Relaxed surfaces of TaZn2Al (P4/mmm)

Miller indices refer to the conventional cell with roughly a = 3.9 Å, c = 4.0 Å. A slab's termination, or an adsorbate's site, needn't be the most stable one. Unless it was free, the lattice is the bulk crystal's, which may come from another functional.

A (111) slab with O added as an adsorbate (Al4OTa4Zn8), relaxed in RPBE with the first 8 atoms held:
17
Lattice="5.59 0 0 2.795 4.8911 0 0 0 21.7811" pbc="T T F"
Zn 1.373 0.812 5.973
Zn 4.217 0.812 5.973
Al 2.795 3.306 5.998
Ta 5.59 3.265 6.383
Al 5.59 1.632 8.5
Ta 2.795 1.674 8.468
Zn 4.165 4.138 8.498
Zn 7.015 4.138 8.498
Al 2.796 0.112 10.742
Zn 1.447 2.51 10.778
Zn 4.169 2.538 10.766
Ta 5.596 0.089 10.86
Ta 5.739 3.331 13.014
Zn 4.202 0.996 13.078
Zn 1.535 0.748 13.272
Al 3.024 3.367 13.317
O 7.116 2.811 14.253

A (111) slab with O added as an adsorbate (Al4OTa4Zn8), relaxed in RPBE with the first 8 atoms held:
17
Lattice="5.59 0 0 2.795 4.8911 0 0 0 21.7811" pbc="T T F"
Zn 1.373 0.812 5.973
Zn 4.217 0.812 5.973
Al 2.795 3.306 5.998
Ta 5.59 3.265 6.383
Al 5.59 1.632 8.5
Ta 2.795 1.674 8.468
Zn 4.165 4.138 8.498
Zn 7.015 4.138 8.498
Zn 4.202 2.558 10.739
Al 2.79 0.116 10.774
Ta 5.575 0.081 10.816
Zn 7.019 2.529 10.828
Zn 1.438 0.908 13.103
Zn 4.172 1.153 13.136
Ta 5.735 3.457 13.085
Al 2.966 3.438 13.356
O 7.061 3.835 14.382
